Relaxed structures: Pnma IrSi(010) on Cmc21 Al4CO4(010)

3 cells of IrSi(010) on 2 of Al4CO4(010), with [100] along [100]; the film is strained by +3.7% and −3.1% in the plane and +0.6% along its normal. The learned potential PET-MAD placed the film on the substrate, for up to three pairs of terminations. DFT then relaxed up to 6 Å on each side of the interface, with the rest of the substrate held and the rest of the film rigid, and the same atoms of each slab alone.

The interface (80 Al, 20 C, 48 Ir, 80 O and 48 Si atoms), relaxed in r2SCAN+rVV10:
276
Lattice="5.7319 0 0 0 18.1464 0 0 0 48" pbc="T T F"
O 2.862 0.694 6.937
O 2.862 9.767 6.937
C 5.728 2.744 7.451
C 5.728 11.818 7.451
Al 1.529 1.727 7.716
Al 4.195 1.728 7.716
Al 1.529 10.8 7.716
Al 4.195 10.801 7.716
Al 2.863 8.577 8.392
Al 2.863 17.65 8.392
O 2.862 2.646 8.546
O 2.862 11.72 8.546
O 1.36 0.247 8.818
O 4.367 0.248 8.818
Al 0.001 4.031 8.758
O 1.36 9.32 8.818
O 4.367 9.321 8.818
Al 0.001 13.104 8.758
O 2.864 7.087 9.368
O 2.864 16.16 9.368
O 1.375 4.737 9.659
O 4.356 4.735 9.66
O 1.375 13.81 9.659
O 4.356 13.808 9.66
Al 5.729 9.025 9.827
Al 5.729 18.098 9.827
Al 2.865 3.7 9.935
Al 2.865 12.773 9.935
Al 1.549 6.362 10.443
Al 4.18 6.361 10.443
Al 1.549 15.436 10.443
Al 4.18 15.434 10.443
C 5.729 7.387 10.843
C 5.729 16.46 10.843
O 5.731 1.394 10.878
O 5.731 10.467 10.878
C 2.865 2.945 11.73
O 2.864 5.92 11.651
C 2.865 12.019 11.73
O 2.864 14.994 11.651
Al 1.32 1.898 12.022
Al 4.411 1.9 12.023
Al 1.32 10.971 12.022
Al 4.411 10.973 12.023
Al 0 8.337 12.543
Al 0 17.41 12.543
O 1.462 0.299 12.847
O 4.27 0.299 12.847
O 1.462 9.372 12.847
O 4.27 9.372 12.847
O 0 2.708 12.91
Al 2.866 4.527 12.888
O 0 11.781 12.91
Al 2.866 13.601 12.888
O 0 7.245 13.903
Al 2.866 9.064 13.925
O 0 16.318 13.903
Al 2.866 18.137 13.925
O 1.462 4.835 13.967
O 4.27 4.835 13.967
O 1.462 13.909 13.967
O 4.27 13.909 13.967
Al 0 3.8 14.27
Al 0 12.874 14.27
Al 1.311 6.432 14.808
Al 4.421 6.432 14.808
Al 1.311 15.505 14.808
Al 4.421 15.505 14.808
O 2.866 1.405 15.055
C 2.866 7.48 15.063
O 2.866 10.479 15.055
C 2.866 16.553 15.063
C 0 2.943 16
O 0 5.942 16.008
C 0 12.017 16
O 0 15.015 16.008
Al 1.555 1.895 16.255
Al 4.177 1.895 16.255
Al 1.555 10.968 16.255
Al 4.177 10.968 16.255
Al 2.866 8.337 16.793
Al 2.866 17.41 16.793
O 1.404 0.299 17.096
O 4.327 0.299 17.096
Al 0 4.527 17.138
O 1.404 9.372 17.096
O 4.327 9.372 17.096
Al 0 13.601 17.138
O 2.866 2.708 17.16
O 2.866 11.781 17.16
O 1.404 4.835 18.217
O 4.327 4.835 18.217
O 2.866 7.245 18.153
Al 0 9.064 18.175
O 1.404 13.909 18.217
O 4.327 13.909 18.217
O 2.866 16.318 18.153
Al 0 18.137 18.175
Al 2.866 3.8 18.52
Al 2.866 12.874 18.52
Al 1.555 6.432 19.058
Al 4.177 6.432 19.058
Al 1.555 15.505 19.058
Al 4.177 15.505 19.058
O 0 1.405 19.305
C 0 7.48 19.313
O 0 10.479 19.305
C 0 16.553 19.313
C 2.866 2.943 20.25
O 2.866 5.942 20.258
C 2.866 12.017 20.25
O 2.866 15.015 20.258
Al 1.311 1.895 20.506
Al 4.421 1.895 20.506
Al 1.311 10.968 20.506
Al 4.421 10.968 20.506
Al 0 8.337 21.043
Al 0 17.41 21.043
O 1.462 0.299 21.346
O 4.27 0.299 21.346
O 1.462 9.372 21.346
O 4.27 9.372 21.346
O 0 2.708 21.41
Al 2.866 4.527 21.388
O 0 11.781 21.41
Al 2.866 13.601 21.388
O 0 7.245 22.403
Al 2.866 9.064 22.425
O 0 16.318 22.403
Al 2.866 18.137 22.425
O 1.462 4.835 22.467
O 4.27 4.835 22.467
O 1.462 13.909 22.467
O 4.27 13.909 22.467
Al 5.729 3.798 22.77
Al 5.731 12.874 22.771
Al 1.316 6.432 23.316
Al 4.419 6.433 23.316
Al 1.312 15.507 23.306
Al 4.418 15.508 23.307
O 2.843 1.449 23.532
C 2.869 7.498 23.544
O 2.873 10.433 23.605
C 2.864 16.554 23.595
C 5.705 2.891 24.481
O 0.004 5.909 24.511
C 0.003 12.037 24.51
O 5.731 15.051 24.499
Al 1.552 1.893 24.757
Al 4.13 1.891 24.756
Al 1.545 10.981 24.775
Al 4.188 10.985 24.789
Al 2.86 8.409 25.262
Al 2.834 17.319 25.38
O 1.382 0.267 25.538
O 4.29 0.27 25.548
Al 5.689 4.45 25.625
O 2.861 11.833 25.608
Al 0.015 13.647 25.628
O 1.373 9.415 25.66
O 4.335 9.429 25.709
O 2.842 2.579 25.796
O 2.794 7.141 26.422
Al 5.705 18.02 26.482
O 4.237 4.766 26.617
O 4.309 13.948 26.635
O 1.392 4.678 26.664
O 1.412 14.007 26.668
Al 0.009 8.965 26.762
O 2.809 16.296 26.815
Al 2.838 12.974 26.901
Al 2.861 3.675 27.204
Al 1.464 6.337 27.305
Al 4.099 6.385 27.377
Al 4.207 15.471 27.621
C 5.666 7.333 27.748
Al 1.481 15.478 27.813
C 5.692 16.716 27.761
O 2.693 12.088 28.362
O 2.744 5.999 28.532
Ir 0.628 8.588 29.398
Ir 3.462 3.196 29.642
Si 5.424 16.645 29.587
Si 2.504 1.056 29.718
Ir 0.665 2.587 29.758
Ir 3.417 9.169 29.761
Si 2.564 12.857 29.79
Si 5.394 4.659 29.878
Si 2.535 6.997 29.88
Si 5.421 10.618 29.921
Ir 3.516 15.072 29.921
Ir 0.734 14.484 30.013
Si 4.675 1.675 31.103
Ir 3.6 17.676 31.091
Ir 0.727 18.139 31.142
Si 1.843 3.976 31.229
Si 4.674 7.849 31.249
Ir 0.789 6.206 31.321
Si 1.757 9.827 31.304
Si 1.78 16.018 31.347
Ir 0.813 12.061 31.437
Si 4.682 13.676 31.378
Ir 3.697 5.568 31.458
Ir 3.678 11.489 31.482
Ir 0.772 2.492 32.799
Ir 3.637 3.03 32.796
Si 2.592 0.849 32.873
Si 5.484 4.643 32.941
Ir 3.575 15.22 32.917
Si 5.426 16.838 32.888
Si 2.567 6.959 33.011
Ir 0.732 8.529 33.049
Si 5.452 10.662 33.05
Si 2.562 13.036 32.988
Ir 0.7 14.586 33.042
Ir 3.604 9.086 33.086
Ir 0.757 0.079 34.533
Si 4.648 1.692 34.502
Si 1.797 3.821 34.517
Ir 3.648 5.455 34.516
Ir 0.783 6.057 34.543
Ir 3.643 11.574 34.529
Ir 3.627 17.631 34.534
Si 4.681 7.636 34.612
Si 1.806 9.978 34.603
Ir 0.779 12.153 34.555
Si 4.649 13.777 34.563
Si 1.793 16.055 34.573
Si 2.601 0.862 36.187
Ir 0.751 2.503 36.188
Ir 3.617 3.055 36.189
Si 5.466 4.695 36.189
Si 2.601 6.911 36.187
Ir 0.751 8.552 36.188
Ir 3.617 9.104 36.189
Si 5.466 10.744 36.189
Si 2.601 12.96 36.187
Ir 0.751 14.601 36.188
Ir 3.617 15.153 36.189
Si 5.466 16.792 36.189
Ir 0.741 0.049 37.808
Si 4.649 1.68 37.834
Si 1.783 3.879 37.833
Ir 3.608 5.51 37.809
Ir 0.741 6.097 37.808
Si 4.649 7.729 37.834
Si 1.783 9.928 37.833
Ir 3.608 11.559 37.809
Ir 0.741 12.146 37.808
Si 4.649 13.778 37.834
Si 1.783 15.977 37.833
Ir 3.608 17.608 37.809
Si 2.61 0.833 39.522
Si 5.479 4.73 39.526
Si 2.61 6.882 39.522
Si 5.479 10.779 39.526
Si 2.61 12.931 39.522
Si 5.479 16.828 39.526
Ir 0.817 2.543 39.581
Ir 3.684 3.015 39.581
Ir 0.817 8.592 39.581
Ir 3.684 9.064 39.581
Ir 0.817 14.641 39.581
Ir 3.684 15.113 39.581
Ir 0.894 0.064 41.001
Si 4.74 1.535 41.013
Si 1.871 4.03 41.013
Ir 3.76 5.501 40.997
Ir 0.894 6.113 41.001
Si 4.74 7.584 41.013
Si 1.871 10.078 41.013
Ir 3.76 11.55 40.997
Ir 0.894 12.162 41.001
Si 4.74 13.633 41.013
Si 1.871 16.127 41.013
Ir 3.76 17.598 40.997

The strained slab of Pnma IrSi(010) alone (48 Ir and 48 Si atoms), relaxed in r2SCAN+rVV10:
96
Lattice="5.7319 0 0 0 18.1464 0 0 0 25.6" pbc="T T F"
Si 2.522 7.069 7.229
Ir 0.591 8.557 7.174
Ir 3.458 9.155 7.183
Si 5.387 10.643 7.236
Si 2.539 1.021 7.311
Si 5.397 4.606 7.26
Si 2.532 13.104 7.271
Si 5.407 16.688 7.312
Ir 0.663 2.535 7.373
Ir 3.519 3.104 7.358
Ir 0.658 14.605 7.377
Ir 3.532 15.177 7.386
Ir 3.632 5.621 8.697
Ir 0.76 6.146 8.673
Si 4.641 7.836 8.735
Si 1.768 9.868 8.738
Ir 3.625 11.562 8.685
Ir 0.765 12.084 8.71
Ir 0.776 0.048 8.772
Si 4.668 1.696 8.789
Si 1.803 3.972 8.779
Si 4.669 13.732 8.783
Si 1.804 16.025 8.791
Ir 3.642 17.67 8.776
Si 2.567 0.942 10.441
Ir 0.72 2.539 10.407
Ir 3.588 3.138 10.408
Si 5.452 4.753 10.415
Si 2.588 6.955 10.428
Si 5.452 10.744 10.432
Si 2.582 12.963 10.418
Ir 0.717 14.575 10.405
Ir 3.581 15.177 10.405
Si 5.433 16.773 10.44
Ir 0.762 8.558 10.47
Ir 3.628 9.143 10.464
Ir 0.762 0.074 11.999
Si 4.656 1.7 12.034
Si 1.786 3.932 12.047
Ir 3.635 5.54 12.032
Ir 3.634 11.586 12.045
Ir 0.768 12.169 12.027
Si 4.651 13.779 12.045
Si 1.789 16.012 12.034
Ir 3.629 17.637 11.996
Ir 0.768 6.123 12.051
Si 4.664 7.728 12.062
Si 1.799 9.98 12.061
Si 2.611 0.889 13.684
Ir 0.761 2.53 13.684
Ir 3.626 3.083 13.685
Si 5.476 4.722 13.685
Si 2.611 6.938 13.684
Ir 0.761 8.579 13.684
Ir 3.626 9.131 13.685
Si 5.476 10.771 13.685
Si 2.611 12.987 13.684
Ir 0.761 14.628 13.684
Ir 3.626 15.18 13.685
Si 5.476 16.82 13.685
Ir 0.751 0.076 15.305
Si 4.659 1.707 15.33
Si 1.793 3.906 15.329
Ir 3.618 5.537 15.305
Ir 0.751 6.125 15.305
Si 4.659 7.756 15.33
Si 1.793 9.955 15.329
Ir 3.618 11.586 15.305
Ir 0.751 12.173 15.305
Si 4.659 13.805 15.33
Si 1.793 16.004 15.329
Ir 3.618 17.635 15.305
Si 2.619 0.861 17.018
Si 5.489 4.757 17.022
Si 2.619 6.909 17.018
Si 5.489 10.806 17.022
Si 2.619 12.958 17.018
Si 5.489 16.855 17.022
Ir 0.827 2.57 17.077
Ir 3.694 3.042 17.077
Ir 0.827 8.619 17.077
Ir 3.694 9.091 17.077
Ir 0.827 14.668 17.077
Ir 3.694 15.14 17.077
Ir 0.904 0.091 18.497
Si 4.75 1.562 18.509
Si 1.881 4.057 18.509
Ir 3.77 5.528 18.493
Ir 0.904 6.14 18.497
Si 4.75 7.611 18.509
Si 1.881 10.105 18.509
Ir 3.77 11.577 18.493
Ir 0.904 12.189 18.497
Si 4.75 13.66 18.509
Si 1.881 16.154 18.509
Ir 3.77 17.625 18.493
